Relaxed point defects in AgBO2 (Cc)

Each is one defect in a periodic cell, named by the atoms that it adds and removes. Nearby atoms may have rearranged, and its site needn't be the most stable one. Unless it was free, the lattice is the bulk crystal's, which may come from another functional.

One Ag vacancy (Ag17B18O36, charge -1), loosely relaxed in r2SCAN:
71
Lattice="7.173 -6.1548 -4.27 7.173 6.1548 -4.27 4.8355 -6.1548 8.76" pbc="T T T"
B 10.297 0.584 -5.899
O 10.79 1.724 -5.363
O 9.86 -0.464 -5.119
O 14.113 -0.517 -5.069
Ag 9.426 2.964 -4.335
Ag 11.469 -3.274 -4.237
Ag 15.852 -3.19 -4.02
B 7.753 5.501 -3.811
B 9.876 -0.649 -3.738
O 8.203 4.323 -3.309
O 10.242 -1.845 -3.24
O 14.584 -1.76 -3.105
O 7.293 -5.807 -2.99
O 11.621 -5.745 -2.992
O 5.314 0.427 -3.041
O 9.52 0.425 -2.943
Ag 8.863 -3.116 -2.29
Ag 4.746 -3.06 -2.234
Ag 6.945 3.15 -2.075
Ag 13.191 -2.944 -2.048
B 5.323 0.576 -1.666
B 7.326 -5.626 -1.622
B 11.591 -5.549 -1.612
B 9.506 0.616 -1.565
B 15.838 -5.514 -1.479
O 7.747 -4.448 -1.117
O 11.926 -4.342 -1.119
O 5.704 1.753 -1.117
O 9.9 1.802 -1.057
O 16.208 -4.343 -0.949
O 4.943 -0.493 -0.874
O 11.218 -6.603 -0.803
O 9.079 -0.423 -0.765
O 13.178 -0.374 -0.763
Ag 6.47 -3.219 0.016
Ag 10.596 -3.159 0.031
Ag 14.914 -3.109 0.163
B 4.897 -0.644 0.504
B 6.962 -6.782 0.589
B 11.208 -6.724 0.592
B 9.075 -0.584 0.615
B 13.245 -0.524 0.625
B 15.457 -6.763 0.676
O 5.293 -1.811 1.054
O 9.474 -1.761 1.14
O 13.703 -1.69 1.128
O 11.583 -7.877 1.165
O 15.865 -7.939 1.196
O 6.517 -5.706 1.335
O 10.809 -5.621 1.328
O 8.666 0.475 1.403
O 15.065 -5.71 1.477
Ag 3.943 -2.962 2.209
Ag 14.586 -9.172 2.335
Ag 8.139 -2.932 2.289
Ag 12.406 -2.903 2.259
Ag 10.386 -8.982 2.608
B 6.478 -5.504 2.713
B 10.75 -5.45 2.711
O 6.88 -4.326 3.227
O 11.208 -4.301 3.256
O 13.524 -10.576 3.392
O 10.211 -6.461 3.464
O 12.574 -0.453 3.58
O 8.264 -0.44 3.564
Ag 5.585 -3.199 4.5
Ag 9.933 -3.173 4.501
B 10.303 -6.792 4.832
O 10.539 -8.064 5.116
O 5.676 -5.636 5.701
B 5.834 -5.506 7.107

One B vacancy (Ag18B17O36, charge -3), loosely relaxed in r2SCAN:
71
Lattice="7.173 -6.1548 -4.27 7.173 6.1548 -4.27 4.8355 -6.1548 8.76" pbc="T T T"
O 13.568 0.086 -7.749
Ag 13.555 -1.91 -6.049
B 10.216 0.717 -5.886
O 10.583 1.874 -5.304
O 9.564 -0.281 -5.19
O 12.523 -1.05 -4.357
Ag 15.678 -3.004 -4.269
Ag 9.136 3.002 -4.277
Ag 11.293 -3.18 -4.121
B 7.283 5.456 -4.084
B 9.552 -0.616 -3.832
Ag 6.623 -3.939 -3.624
O 9.55 -1.917 -3.55
B 13.521 -0.739 -3.52
O 7.648 4.233 -3.54
O 5.947 -1.838 -3.404
O 14.587 -1.59 -3.161
O 9.45 0.425 -2.917
Ag 13.49 -3.112 -2.177
Ag 8.857 -3.062 -1.986
Ag 4.7 -2.862 -1.948
B 5.162 0.695 -1.796
B 11.911 -5.64 -1.655
B 16.038 -5.528 -1.451
B 9.567 0.618 -1.546
O 5.297 1.929 -1.356
O 12.445 -4.547 -1.096
O 9.796 1.875 -1.089
O 16.302 -4.297 -0.978
O 4.916 -0.429 -0.995
O 11.431 -6.683 -0.878
O 9.482 -0.462 -0.699
O 8.444 -4.213 -0.386
Ag 10.65 -3.586 0.012
Ag 6.734 -3.172 0.054
Ag 15.042 -3.137 0.242
B 4.915 -0.665 0.369
B 11.414 -6.842 0.507
B 15.591 -6.726 0.746
B 9.521 -0.605 0.694
O 5.168 -1.919 0.799
O 11.75 -8.036 1.018
O 13.897 -1.691 1.225
O 4.658 0.385 1.228
O 15.78 -7.944 1.273
O 11.059 -5.764 1.289
O 10.077 -1.686 1.254
O 6.353 -5.64 1.396
O 8.964 0.423 1.445
O 15.236 -5.619 1.505
Ag 3.904 -3.003 2.093
Ag 8.605 -3.012 2.168
Ag 12.336 -2.822 2.19
Ag 10.48 -9.134 2.333
Ag 14.318 -8.938 2.487
B 10.931 -5.55 2.668
B 6.704 -5.483 2.707
O 11.139 -4.319 3.148
O 7.253 -4.343 3.189
O 12.945 -10.352 3.256
O 10.582 -6.636 3.444
O 6.433 -6.565 3.537
O 8.471 -0.419 3.624
Ag 5.866 -3.185 4.256
Ag 9.958 -3.269 4.703
B 10.492 -6.81 4.835
B 6.379 -6.683 4.906
O 10.097 -5.707 5.581
O 5.951 -5.574 5.609
B 5.743 -5.42 6.989
O 5.504 -6.579 7.681

One interstitial O atom (Ag18B18O37, charge -2), loosely relaxed in r2SCAN:
73
Lattice="7.173 -6.1548 -4.27 7.173 6.1548 -4.27 4.8355 -6.1548 8.76" pbc="T T T"
B 10.246 0.654 -5.935
O 10.676 1.809 -5.394
O 9.739 -0.369 -5.164
Ag 11.401 -3.101 -4.261
Ag 9.318 2.944 -4.212
Ag 15.476 -3.467 -4.029
B 9.751 -0.537 -3.781
O 14.005 -1.964 -3.449
O 6.017 -1.744 -3.316
O 10.245 -1.669 -3.257
O 8.073 4.36 -3.305
O 11.52 -5.755 -2.991
O 7.532 -5.628 -3.018
O 9.259 0.472 -2.979
Ag 4.709 -2.906 -2.106
Ag 8.991 -2.89 -2.106
Ag 13.15 -3.157 -2.025
Ag 6.578 3.646 -1.759
B 5.125 0.627 -1.684
B 11.401 -5.611 -1.59
B 7.575 -5.496 -1.61
B 9.362 0.598 -1.584
B 15.94 -5.624 -1.499
O 5.44 1.825 -1.186
O 7.791 -4.246 -1.11
O 12.034 -4.563 -1.005
O 16.421 -4.483 -0.98
O 9.79 1.726 -1.033
O 10.603 -6.482 -0.918
O 4.8 -0.468 -0.897
O 7.339 -6.569 -0.838
O 9.006 -0.508 -0.81
Ag 6.398 -3.253 0.147
Ag 15.083 -3.192 0.067
Ag 10.685 -3.373 0.157
B 4.752 -0.655 0.492
B 0.636 -0.578 0.465
B 7.637 -6.909 0.619
B 10.396 -6.806 0.557
B 9.093 -0.681 0.567
B 15.555 -6.764 0.696
O 9.041 -7.239 0.784
O 11.343 -7.872 0.918
O 5.067 -1.859 1.009
O 9.552 -1.833 1.083
O 13.926 -1.821 1.195
O 16.005 -7.902 1.264
O 7.215 -5.745 1.437
O 15.143 -5.686 1.447
O 10.712 -5.58 1.363
O 8.687 0.358 1.39
Ag 10.31 -9.184 2.176
Ag 14.555 -9.121 2.208
Ag 8.234 -2.975 2.292
Ag 12.52 -2.966 2.276
Ag 3.433 -2.557 2.46
B 6.891 -5.54 2.734
B 10.819 -5.481 2.709
O 13.365 -10.484 3.263
O 6.899 -4.27 3.262
O 11.291 -4.33 3.288
O 6.58 -6.629 3.55
O 10.481 -6.554 3.533
O 8.347 -0.507 3.579
Ag 5.509 -3.035 4.281
Ag 12.037 -9.321 4.438
Ag 10.041 -3.18 4.538
B 6.415 -6.787 4.905
B 10.441 -6.733 4.897
O 5.931 -5.739 5.662
O 9.956 -5.703 5.689
B 5.851 -5.532 7.031
O 5.436 -6.573 7.834

One interstitial O atom (Ag18B18O37, charge -1, atomic moments summing to 1 μB), loosely relaxed in r2SCAN:
73
Lattice="7.173 -6.1548 -4.27 7.173 6.1548 -4.27 4.8355 -6.1548 8.76" pbc="T T T"
B 10.261 0.658 -5.947
O 10.655 1.831 -5.413
O 9.802 -0.384 -5.17
Ag 11.416 -3.111 -4.276
Ag 9.304 2.981 -4.266
Ag 15.501 -3.428 -4.072
B 9.791 -0.563 -3.791
O 14.081 -2.019 -3.382
O 5.995 -1.736 -3.307
O 10.191 -1.742 -3.284
O 8.094 4.371 -3.301
O 11.516 -5.739 -2.977
O 7.489 -5.642 -2.982
O 5.199 0.496 -3.045
O 9.373 0.475 -2.984
Ag 4.68 -2.902 -2.132
Ag 8.935 -2.924 -2.107
Ag 13.081 -3.134 -2.012
Ag 6.683 3.491 -1.9
B 5.191 0.652 -1.661
B 11.392 -5.623 -1.573
B 7.552 -5.536 -1.571
B 9.416 0.611 -1.595
B 15.917 -5.587 -1.512
O 7.782 -4.284 -1.07
O 5.538 1.837 -1.127
O 11.965 -4.53 -0.996
O 16.334 -4.417 -0.992
O 9.786 1.776 -1.048
O 10.671 -6.552 -0.904
O 4.826 -0.432 -0.884
O 7.342 -6.617 -0.806
O 9.066 -0.481 -0.814
Ag 6.399 -3.215 0.093
Ag 14.99 -3.191 0.099
Ag 10.616 -3.366 0.157
B 0.625 -0.562 0.483
B 4.771 -0.618 0.501
B 7.667 -6.933 0.641
B 10.436 -6.832 0.551
B 9.1 -0.659 0.566
B 15.54 -6.758 0.674
O 9.079 -7.278 0.78
O 11.374 -7.9 0.975
O 5.123 -1.82 1.01
O 9.498 -1.833 1.086
O 15.95 -7.92 1.227
O 13.856 -1.811 1.215
O 15.154 -5.679 1.436
O 10.719 -5.602 1.359
O 8.71 0.395 1.376
O 7.251 -5.785 1.465
Ag 10.277 -9.162 2.197
Ag 14.532 -9.099 2.238
Ag 8.17 -2.966 2.279
Ag 12.455 -2.966 2.262
Ag 3.654 -2.757 2.305
B 6.877 -5.557 2.743
B 10.797 -5.487 2.704
O 6.866 -4.276 3.248
O 13.327 -10.444 3.284
O 11.247 -4.323 3.279
O 10.457 -6.549 3.544
O 6.523 -6.627 3.567
O 8.352 -0.483 3.559
Ag 5.523 -3.053 4.326
Ag 11.998 -9.293 4.433
Ag 9.982 -3.164 4.484
B 6.369 -6.77 4.924
B 10.447 -6.709 4.909
O 5.93 -5.704 5.686
B 5.838 -5.504 7.053
O 5.439 -6.547 7.856

One interstitial Ag atom (Ag19B18O36, charge +1), loosely relaxed in r2SCAN:
73
Lattice="7.173 -6.1548 -4.27 7.173 6.1548 -4.27 4.8355 -6.1548 8.76" pbc="T T T"
B 10.222 0.611 -5.968
O 10.63 1.767 -5.405
O 9.806 -0.467 -5.21
Ag 11.471 -3.209 -4.235
Ag 15.723 -3.138 -4.2
Ag 9.324 2.933 -4.243
B 9.78 -0.651 -3.836
O 5.912 -1.809 -3.382
O 10.216 -1.807 -3.299
O 8.189 4.322 -3.151
O 14.67 -1.717 -3.065
O 11.584 -5.692 -2.998
O 5.158 0.437 -3.049
O 9.296 0.382 -3.043
O 7.368 -5.746 -2.928
Ag 4.658 -2.962 -2.118
Ag 8.943 -2.988 -2.1
Ag 13.265 -2.95 -2.077
Ag 6.793 3.14 -2.121
B 9.323 0.537 -1.677
B 5.194 0.582 -1.665
B 11.588 -5.496 -1.624
B 15.891 -5.495 -1.558
B 7.374 -5.553 -1.549
O 9.759 1.73 -1.164
O 7.742 -4.354 -1.057
O 12.015 -4.322 -1.114
O 16.288 -4.305 -1.072
O 5.6 1.754 -1.131
O 4.815 -0.485 -0.875
O 8.942 -0.496 -0.851
O 11.148 -6.521 -0.808
O 7.01 -6.606 -0.736
O 13.289 -0.41 -0.699
Ag 6.407 -3.177 0.065
Ag 10.689 -3.196 0.089
Ag 14.956 -3.213 0.173
B 9.026 -0.652 0.535
B 4.814 -0.614 0.511
B 7.032 -6.728 0.645
B 15.431 -6.734 0.608
B 11.187 -6.636 0.575
B 0.606 -0.663 0.586
B 13.315 -0.647 0.664
Ag 11.046 1.43 0.676
O 15.74 -7.945 1.108
O 11.708 -7.751 1.14
O 5.213 -1.778 1.071
O 9.441 -1.81 1.064
O 13.76 -1.797 1.178
O 8.741 0.463 1.319
O 6.586 -5.674 1.417
O 15.063 -5.669 1.405
O 10.686 -5.615 1.359
Ag 3.86 -2.952 2.203
Ag 8.149 -2.968 2.266
Ag 12.397 -2.968 2.313
Ag 14.504 -9.113 2.386
Ag 10.243 -8.834 2.352
B 10.731 -5.494 2.75
B 6.549 -5.503 2.792
O 11.172 -4.353 3.311
O 6.927 -4.322 3.327
O 13.355 -10.584 3.372
O 10.312 -6.576 3.51
O 8.299 -0.389 3.496
O 12.608 -0.528 3.688
Ag 5.779 -2.854 4.295
Ag 12.004 -9.387 4.483
Ag 9.849 -3.185 4.476
B 10.36 -6.768 4.898
O 5.636 -5.79 5.77
B 5.771 -5.612 7.174

One interstitial B atom (Ag18B19O36, charge +1), loosely relaxed in r2SCAN:
73
Lattice="7.173 -6.1548 -4.27 7.173 6.1548 -4.27 4.8355 -6.1548 8.76" pbc="T T T"
B 10.234 0.59 -5.924
O 10.671 1.717 -5.324
O 9.779 -0.5 -5.206
O 14.064 -0.467 -5.135
Ag 11.604 -3.227 -4.361
Ag 7.168 -3.226 -4.223
Ag 16.008 -3.116 -4.166
Ag 9.451 3.017 -4.247
B 9.776 -0.801 -3.866
B 14.103 -0.657 -3.755
O 10.221 -1.984 -3.398
O 5.929 -1.814 -3.288
O 14.562 -1.83 -3.273
O 8.381 4.503 -3.215
O 7.333 -5.678 -2.997
O 9.269 0.124 -2.955
O 5.397 0.498 -2.969
O 11.695 -5.656 -2.907
Ag 8.999 -3.142 -2.122
Ag 4.651 -2.978 -2.08
Ag 13.244 -2.927 -2.055
Ag 7.069 3.204 -2.137
B 7.305 -5.537 -1.606
B 9.459 0.035 -1.618
B 5.451 0.652 -1.591
B 15.824 -5.488 -1.532
B 11.651 -5.425 -1.539
O 10.585 0.761 -1.078
O 5.921 1.811 -1.069
O 7.689 -4.372 -1.046
O 16.234 -4.303 -1.048
O 11.982 -4.234 -1.02
O 13.343 -0.514 -0.758
O 5.003 -0.383 -0.799
B 10.495 2.015 -0.762
O 11.245 -6.465 -0.705
O 15.423 -6.537 -0.733
O 8.703 -0.629 -0.74
Ag 6.305 -3.26 0.159
Ag 10.632 -3.174 0.209
Ag 14.938 -3.174 0.181
B 0.653 -0.544 0.491
B 15.444 -6.725 0.643
B 4.867 -0.587 0.563
B 13.323 -0.635 0.628
B 11.275 -6.64 0.69
B 8.907 -0.69 0.665
O 15.812 -7.921 1.15
O 5.018 -1.828 1.068
O 11.66 -7.821 1.207
O 9.39 -1.805 1.22
O 13.76 -1.773 1.201
O 6.496 -5.783 1.331
O 8.612 0.467 1.35
O 15.079 -5.666 1.451
O 10.881 -5.575 1.465
Ag 14.5 -9.121 2.256
Ag 10.281 -8.943 2.421
Ag 8.062 -2.998 2.358
Ag 12.45 -2.93 2.362
Ag 3.421 -2.321 2.485
B 6.47 -5.592 2.705
B 10.877 -5.462 2.857
O 6.722 -4.367 3.216
O 13.27 -10.482 3.251
O 11.271 -4.299 3.411
O 10.472 -6.55 3.604
O 12.593 -0.435 3.599
Ag 5.346 -3.308 4.422
Ag 9.93 -3.126 4.514
B 10.491 -6.744 4.988
O 5.683 -5.729 5.658
B 5.737 -5.533 7.038

O in place of one Ag atom (Ag17B18O37, charge -1), loosely relaxed in r2SCAN:
72
Lattice="7.173 -6.1548 -4.27 7.173 6.1548 -4.27 4.8355 -6.1548 8.76" pbc="T T T"
B 10.269 0.553 -5.915
O 10.713 1.725 -5.412
O 9.906 -0.501 -5.109
Ag 9.366 2.905 -4.301
Ag 11.477 -3.2 -4.177
Ag 15.865 -3.198 -4.039
B 7.782 5.468 -3.763
B 9.94 -0.642 -3.712
O 5.957 -1.612 -3.299
O 8.161 4.267 -3.261
Ag 8.576 -3.308 -3.138
O 10.37 -1.769 -3.135
O 14.61 -1.791 -3.081
O 7.386 -5.809 -2.953
O 11.615 -5.778 -2.991
O 9.523 0.454 -2.967
Ag 4.718 -2.985 -2.145
Ag 13.178 -2.943 -2.015
Ag 6.869 3.157 -2.012
B 7.448 -5.586 -1.578
B 11.575 -5.572 -1.615
B 5.166 0.62 -1.637
B 9.49 0.625 -1.588
B 15.757 -5.558 -1.518
O 7.869 -4.389 -1.147
O 11.902 -4.366 -1.116
O 5.608 1.758 -1.086
O 9.919 1.793 -1.06
O 16.141 -4.385 -1.002
O 4.829 -0.49 -0.893
O 7.084 -6.642 -0.751
O 11.202 -6.633 -0.815
O 9.009 -0.402 -0.811
O 13.313 -0.422 -0.712
Ag 10.499 -3.139 -0.123
Ag 6.581 -3.172 -0.042
Ag 14.95 -3.164 0.192
B 4.866 -0.668 0.492
B 7.053 -6.78 0.628
B 11.198 -6.776 0.573
B 9.002 -0.595 0.559
B 15.43 -6.788 0.657
O 5.307 -1.84 0.99
O 11.624 -7.915 1.13
O 9.422 -1.771 1.067
O 15.883 -7.944 1.181
O 13.806 -1.736 1.191
O 10.751 -5.707 1.334
O 6.622 -5.71 1.39
O 8.563 0.436 1.368
O 15.013 -5.748 1.46
Ag 3.982 -3.002 2.177
Ag 12.396 -2.955 2.202
Ag 8.16 -2.953 2.288
Ag 14.613 -9.163 2.371
Ag 10.432 -9.126 2.505
B 10.741 -5.5 2.699
B 6.585 -5.536 2.768
O 11.198 -4.349 3.227
O 6.983 -4.364 3.304
O 13.612 -10.643 3.427
O 10.236 -6.499 3.521
O 8.207 -0.478 3.544
O 12.62 -0.498 3.623
O 11.517 -8.682 4.538
Ag 5.641 -3.203 4.464
Ag 9.966 -3.136 4.453
B 6.179 -6.724 4.944
B 10.303 -6.618 4.877
O 5.765 -5.689 5.747
O 9.889 -5.634 5.728
B 5.899 -5.567 7.149

O in place of one Ag atom (Ag17B18O37, charge -3), loosely relaxed in r2SCAN:
72
Lattice="7.173 -6.1548 -4.27 7.173 6.1548 -4.27 4.8355 -6.1548 8.76" pbc="T T T"
B 10.831 0.468 -5.691
O 11.093 1.68 -5.144
O 10.676 -0.635 -4.894
Ag 9.517 2.817 -4.272
Ag 10.449 -3.729 -4.175
Ag 15.859 -3.177 -3.945
B 7.89 5.386 -3.838
B 10.5 -0.808 -3.498
O 8.219 4.18 -3.318
Ag 7.83 -2.984 -3.096
O 14.493 -1.709 -3.135
O 7.526 -5.856 -3.049
O 11.585 -5.804 -3.008
O 5.21 0.606 -3.04
O 10.768 -1.974 -2.928
O 10.065 0.325 -2.807
Ag 12.934 -2.937 -2.319
Ag 4.449 -2.919 -2.136
Ag 6.906 3.161 -2
B 7.541 -5.538 -1.697
B 11.499 -5.59 -1.625
B 5.271 0.709 -1.643
B 9.792 0.558 -1.467
B 15.964 -5.515 -1.445
O 7.866 -4.273 -1.356
O 2.4 1.079 -1.36
O 11.852 -4.396 -1.146
O 5.6 1.863 -1.055
O 16.343 -4.309 -1.029
O 10.01 1.786 -0.958
O 5.063 -0.451 -0.891
O 13.051 -0.284 -0.895
O 11.034 -6.63 -0.845
O 7.222 -6.532 -0.8
O 9.297 -0.479 -0.697
O 15.597 -6.56 -0.604
Ag 14.84 -3.047 -0.223
Ag 10.508 -3.165 -0.082
Ag 6.57 -3.129 -0.128
B 10.879 -6.844 0.549
B 4.952 -0.645 0.474
B 13.131 -0.579 0.461
B 7.058 -6.68 0.582
B 9.137 -0.658 0.668
B 15.594 -6.843 0.766
O 13.437 -1.833 0.827
O 10.749 -8.091 0.981
O 5.365 -1.813 1.014
O 15.567 -8.137 1.142
O 9.406 -1.87 1.191
O 10.87 -5.701 1.347
O 6.631 -5.565 1.295
O 8.727 0.405 1.444
O 15.593 -5.791 1.676
Ag 12.417 -3.054 2.163
Ag 4.055 -2.927 2.312
Ag 7.977 -2.867 2.399
Ag 13.941 -8.411 2.561
B 6.361 -5.359 2.655
B 10.662 -5.432 2.697
O 6.527 -4.149 3.208
Ag 10.927 -9.233 3.341
O 11.253 -4.351 3.266
O 9.786 -6.193 3.426
O 12.701 -0.574 3.553
O 12.483 -7.946 3.974
Ag 9.851 -3.297 4.573
B 9.775 -6.549 4.783
Ag 5.085 -3.533 4.977
O 9.449 -7.798 5.054
O 5.736 -5.747 5.671
B 6.221 -5.804 7.03

O in place of one Ag atom (Ag17B18O37, charge -2, atomic moments summing to 0.9 μB), loosely relaxed in r2SCAN:
72
Lattice="7.173 -6.1548 -4.27 7.173 6.1548 -4.27 4.8355 -6.1548 8.76" pbc="T T T"
B 10.749 0.465 -5.709
O 10.951 1.681 -5.152
O 10.61 -0.656 -4.921
Ag 9.398 2.812 -4.269
Ag 10.449 -3.738 -4.139
Ag 15.846 -3.171 -4.015
B 7.83 5.395 -3.852
B 10.475 -0.815 -3.517
O 8.1 4.176 -3.333
Ag 7.854 -3.058 -3.163
O 14.496 -1.75 -3.157
O 7.452 -5.844 -3.071
O 11.497 -5.831 -2.968
O 5.095 0.597 -3.01
O 10.724 -1.989 -2.942
O 10.093 0.326 -2.819
Ag 12.926 -2.936 -2.265
Ag 4.43 -2.944 -2.091
Ag 6.799 3.18 -1.97
B 7.476 -5.545 -1.713
B 11.478 -5.621 -1.581
B 5.162 0.714 -1.612
B 16.002 -5.452 -1.457
B 9.814 0.577 -1.485
O 7.779 -4.27 -1.38
O 2.324 1.199 -1.364
O 11.842 -4.425 -1.112
O 16.266 -4.216 -1.018
O 9.988 1.827 -1.009
O 5.474 1.878 -1.036
O 4.966 -0.448 -0.864
O 13.081 -0.302 -0.879
O 11.063 -6.678 -0.786
O 7.203 -6.555 -0.819
O 9.36 -0.46 -0.696
O 15.66 -6.512 -0.633
Ag 10.527 -3.165 -0.057
Ag 6.547 -3.12 -0.095
Ag 14.778 -3.081 -0.081
B 4.899 -0.644 0.503
B 13.148 -0.548 0.488
B 10.946 -6.872 0.604
B 7.057 -6.715 0.563
B 15.613 -6.818 0.726
B 9.225 -0.619 0.673
O 13.486 -1.779 0.914
O 5.383 -1.785 1.044
O 10.897 -8.129 1.07
O 9.468 -1.833 1.204
O 6.642 -5.606 1.288
O 10.882 -5.728 1.384
O 8.873 0.475 1.437
O 15.554 -5.788 1.658
Ag 12.401 -3.026 2.2
Ag 4.036 -2.945 2.22
Ag 8.046 -2.884 2.354
Ag 14.038 -8.492 2.494
B 10.698 -5.461 2.735
B 6.418 -5.402 2.651
Ag 10.784 -9.029 3.239
O 6.657 -4.202 3.202
O 11.279 -4.378 3.299
O 9.873 -6.275 3.472
O 12.713 -0.543 3.543
O 12.527 -8.102 3.86
Ag 9.869 -3.297 4.54
B 9.883 -6.597 4.836
Ag 5.23 -3.447 4.769
O 9.832 -7.897 5.118
O 8.427 -1.965 5.346
O 5.716 -5.696 5.666
B 6.185 -5.743 7.026

O in place of one B atom (Ag18B17O37, charge -1), loosely relaxed in r2SCAN:
72
Lattice="7.173 -6.1548 -4.27 7.173 6.1548 -4.27 4.8355 -6.1548 8.76" pbc="T T T"
O 13.399 0.068 -7.91
B 10.226 0.712 -5.92
O 10.514 1.907 -5.363
O 9.812 -0.373 -5.17
Ag 11.459 -3.208 -4.29
Ag 9.203 3.112 -4.246
Ag 15.878 -3.26 -4.134
B 7.248 5.514 -4.086
Ag 6.486 -3.966 -3.772
B 9.79 -0.627 -3.808
O 10.126 -1.86 -3.374
O 7.827 4.439 -3.429
O 6.063 -1.838 -3.31
O 14.701 -1.86 -3.073
O 11.573 -5.728 -2.984
O 5.468 0.467 -3.012
O 9.434 0.391 -2.949
Ag 8.881 -3.058 -2.177
Ag 13.226 -2.984 -2.066
Ag 6.799 3.261 -2.068
Ag 4.592 -2.817 -2.038
B 11.617 -5.564 -1.6
B 9.5 0.528 -1.571
B 5.355 0.627 -1.642
B 15.881 -5.525 -1.503
O 7.424 -5.408 -1.255
O 11.991 -4.369 -1.106
O 16.192 -4.296 -1.053
O 9.972 1.672 -1.037
O 5.737 1.778 -1.046
O 4.838 -0.42 -0.901
O 11.3 -6.627 -0.786
O 9.092 -0.519 -0.769
O 13.32 -0.454 -0.831
O 7.869 -6.62 -0.605
O 8.123 -4.275 -0.63
Ag 10.656 -3.23 0.076
Ag 6.496 -3.116 0.063
Ag 14.94 -3.157 0.181
B 4.774 -0.62 0.476
B 11.292 -6.763 0.601
B 9.139 -0.642 0.62
B 7.284 -6.811 0.657
B 15.54 -6.71 0.705
O 5.097 -1.837 0.955
O 11.691 -7.924 1.145
O 13.754 -1.722 1.113
O 15.782 -7.925 1.239
O 9.592 -1.781 1.174
O 6.596 -5.793 1.258
O 10.885 -5.693 1.377
O 8.709 0.421 1.383
O 15.158 -5.612 1.465
Ag 3.863 -3.025 2.179
Ag 8.216 -2.958 2.279
Ag 12.346 -2.84 2.274
Ag 10.434 -9.093 2.408
Ag 14.392 -9.01 2.4
B 6.533 -5.56 2.631
B 10.863 -5.508 2.761
O 6.882 -4.356 3.112
O 13.085 -10.394 3.26
O 11.127 -4.282 3.251
O 12.658 -0.44 3.394
O 10.568 -6.598 3.561
O 8.347 -0.417 3.582
Ag 5.633 -3.213 4.372
Ag 9.875 -3.128 4.517
B 6.201 -6.709 4.831
B 10.597 -6.792 4.946
O 5.87 -5.594 5.565
B 5.761 -5.448 6.966

Ag in place of one O atom (Ag19B18O35, charge +1), loosely relaxed in r2SCAN:
72
Lattice="7.173 -6.1548 -4.27 7.173 6.1548 -4.27 4.8355 -6.1548 8.76" pbc="T T T"
B 10.259 0.642 -5.928
O 10.564 1.849 -5.395
O 9.905 -0.451 -5.159
O 13.892 -0.411 -5.045
Ag 7.249 -3.084 -4.282
Ag 11.345 -3.261 -4.18
Ag 15.735 -3.175 -4.227
Ag 9.241 3.006 -4.188
B 9.818 -0.651 -3.783
B 13.96 -0.652 -3.651
O 10.036 -1.879 -3.267
O 5.96 -1.775 -3.313
O 14.457 -1.812 -3.212
O 8.084 4.449 -3.139
O 9.487 0.447 -3.003
O 5.199 0.473 -3.036
O 7.393 -5.578 -2.829
Ag 13.251 -3.128 -2.114
Ag 4.616 -2.92 -2.125
Ag 6.724 3.204 -2.103
Ag 8.597 -2.731 -1.813
B 11.7 -5.689 -1.608
B 5.247 0.593 -1.644
B 9.497 0.645 -1.632
B 7.209 -5.518 -1.488
B 15.833 -5.508 -1.53
O 12.016 -4.48 -1.082
O 5.542 1.79 -1.096
O 9.902 1.831 -1.129
O 16.167 -4.305 -1.02
O 4.999 -0.541 -0.896
O 11.153 -6.695 -0.818
O 9.091 -0.401 -0.817
Ag 6.535 -3.639 -0.273
Ag 8.94 -4.83 -0.058
Ag 10.94 -2.927 -0.096
Ag 14.864 -3.168 0.193
B 5.069 -0.811 0.467
B 11.13 -6.858 0.562
B 15.51 -6.731 0.647
B 9.156 -0.55 0.571
B 0.566 -0.519 0.608
O 5.461 -2.046 0.865
O 9.666 -1.695 1.081
O 11.654 -7.932 1.159
O 15.932 -7.902 1.163
O 10.491 -5.851 1.304
O 13.724 -1.761 1.272
O 4.722 0.218 1.324
O 6.392 -5.76 1.417
O 15.13 -5.669 1.447
O 8.681 0.472 1.357
Ag 4.082 -3.095 2.079
Ag 8.182 -2.906 2.118
Ag 10.293 -9.125 2.287
Ag 14.597 -9.051 2.333
Ag 12.372 -2.983 2.326
B 10.618 -5.598 2.702
B 6.534 -5.531 2.797
O 11.046 -4.403 3.119
O 7.002 -4.337 3.204
O 13.423 -10.43 3.418
O 10.277 -6.627 3.542
O 8.287 -0.423 3.529
O 6.18 -6.56 3.638
Ag 5.706 -3.167 4.408
Ag 9.86 -3.194 4.395
B 10.376 -6.756 4.93
B 6.193 -6.72 5.021
O 5.835 -5.646 5.807
B 5.829 -5.455 7.185
O 5.396 -6.482 8.002
